Relaxed point defects in ScZnCu4 (F-43m)

Each is one defect in a periodic cell, named by the atoms that it adds and removes. Nearby atoms may have rearranged, and its site needn't be the most stable one. Unless it was free, the lattice is the bulk crystal's, which may come from another functional.

One Sc vacancy (Cu32Sc7Zn8), relaxed in r2SCAN:
47
Lattice="6.869 0 -6.869 -6.869 -6.869 0 0 6.869 -6.869" pbc="T T T"
Sc 3.434 3.434 -13.729
Zn 1.64 1.64 -12.098
Zn 5.229 5.229 -12.098
Cu 0.853 -0.853 -11.167
Cu -0.853 0.853 -11.167
Cu 4.287 2.582 -11.156
Cu 2.582 4.287 -11.156
Sc 3.434 0.009 -10.303
Sc 0.009 3.434 -10.303
Sc 6.86 3.434 -10.303
Sc 3.434 6.86 -10.303
Cu -0.858 -0.858 -9.46
Cu 0.858 0.858 -9.46
Cu 2.582 2.582 -9.451
Cu 4.287 4.287 -9.451
Zn 1.714 -1.714 -8.583
Zn -1.714 1.714 -8.583
Zn 5.229 1.64 -8.509
Zn 1.64 5.229 -8.509
Cu 0.853 -4.298 -7.722
Cu -0.858 -2.591 -7.727
Cu -2.591 -0.858 -7.727
Cu 4.298 -0.853 -7.722
Cu -4.298 0.853 -7.722
Cu 2.591 0.858 -7.727
Cu 0.858 2.591 -7.727
Cu -0.853 4.298 -7.722
Sc 0 0 -6.869
Sc 3.434 3.434 -6.878
Cu -0.853 -4.298 -6.016
Cu 0.858 -2.591 -6.011
Cu -4.298 -0.853 -6.016
Cu 2.591 -0.858 -6.011
Cu -2.591 0.858 -6.011
Cu 4.298 0.853 -6.016
Cu -0.858 2.591 -6.011
Cu 0.853 4.298 -6.016
Zn -1.714 -1.714 -5.155
Zn 1.714 1.714 -5.155
Cu -2.579 -4.29 -4.29
Cu -4.29 -2.579 -4.29
Cu 0.858 -0.858 -4.278
Cu -0.858 0.858 -4.278
Cu -4.29 -4.29 -2.579
Cu -2.579 -2.579 -2.579
Cu -0.853 -0.853 -2.571
Cu 0.853 0.853 -2.571

One Cu vacancy (Cu31Sc8Zn8), relaxed in r2SCAN:
47
Lattice="6.869 0 -6.869 -6.869 -6.869 0 0 6.869 -6.869" pbc="T T T"
Sc 0.004 0.004 -13.733
Sc 3.432 3.432 -13.715
Zn 1.714 1.714 -12.023
Zn 5.149 5.149 -12.047
Cu 0.845 -0.861 -11.156
Cu -0.861 0.845 -11.156
Cu 4.323 2.639 -11.099
Cu 2.639 4.323 -11.099
Sc 3.432 0.023 -10.306
Sc 0.023 3.432 -10.306
Cu -0.891 -0.891 -9.468
Cu 0.859 0.859 -9.456
Cu 2.639 2.639 -9.415
Zn 1.725 -1.723 -8.592
Zn -1.723 1.725 -8.592
Zn 5.149 1.691 -8.589
Zn 1.691 5.149 -8.589
Cu -0.891 -2.599 -7.76
Cu -2.599 -0.891 -7.76
Cu 0.845 -4.287 -7.73
Cu 4.292 -0.854 -7.723
Cu -4.287 0.845 -7.73
Cu 2.582 0.857 -7.73
Cu 0.857 2.582 -7.73
Cu -0.854 4.292 -7.723
Sc -0.012 -0.012 -6.881
Sc 3.431 3.431 -6.864
Cu -0.861 -4.287 -6.024
Cu 0.859 -2.587 -6.01
Cu -4.287 -0.861 -6.024
Cu 2.582 -0.861 -6.012
Cu -2.587 0.859 -6.01
Cu 4.282 0.858 -6.011
Cu -0.861 2.582 -6.012
Cu 0.858 4.282 -6.011
Zn 1.708 1.708 -5.161
Zn -1.723 -1.723 -5.144
Cu -2.575 -4.285 -4.285
Cu -4.285 -2.575 -4.285
Cu 0.857 -0.861 -4.287
Cu -0.861 0.857 -4.287
Sc 3.431 0.004 -3.438
Sc 0.004 3.431 -3.438
Cu -4.285 -4.285 -2.575
Cu -2.577 -2.577 -2.577
Cu -0.854 -0.854 -2.577
Cu 0.858 0.858 -2.587

One Zn vacancy (Cu32Sc8Zn7), relaxed in r2SCAN:
47
Lattice="6.869 0 -6.869 -6.869 -6.869 0 0 6.869 -6.869" pbc="T T T"
Sc 0.01 0.019 -13.714
Cu 1.764 1.734 -12.038
Zn 5.137 5.126 -12.021
Cu 0.79 -0.806 -11.181
Cu 4.278 2.578 -11.154
Cu 2.558 4.285 -11.149
Sc -0.009 -3.413 -10.295
Sc 3.385 0.009 -10.312
Sc 0.01 3.411 -10.322
Cu -0.907 -0.791 -9.512
Cu 0.79 0.877 -9.497
Cu 2.562 2.563 -9.459
Cu 4.276 4.288 -9.449
Zn 1.714 -1.723 -8.58
Zn -1.732 1.718 -8.56
Zn 5.145 1.702 -8.586
Zn 1.703 5.137 -8.572
Cu 0.839 -4.299 -7.707
Cu -0.856 -2.573 -7.73
Cu -2.592 -0.854 -7.723
Cu 4.284 -0.859 -7.708
Cu -4.311 0.845 -7.719
Cu 2.568 0.847 -7.724
Cu 0.84 2.571 -7.725
Cu -0.859 4.29 -7.724
Sc -0.009 -0.009 -6.89
Sc 3.433 3.422 -6.856
Sc 3.39 -3.454 -6.849
Cu -0.855 -4.319 -5.984
Cu 0.839 -2.596 -6.005
Cu 2.576 -0.855 -6.004
Cu -4.307 -0.845 -5.997
Cu 4.316 0.832 -5.973
Cu -2.591 0.851 -6.012
Cu -0.873 2.578 -6.013
Cu 0.84 4.29 -6.005
Zn -1.724 -1.718 -5.136
Zn 1.694 1.709 -5.143
Cu -2.553 -4.33 -4.266
Cu -4.301 -2.579 -4.281
Cu 0.834 -0.856 -4.291
Cu -0.874 0.855 -4.289
Sc 3.41 -0.007 -3.427
Cu -4.293 -4.3 -2.58
Cu -2.585 -2.595 -2.576
Cu -0.873 -0.856 -2.578
Cu 0.834 0.857 -2.578
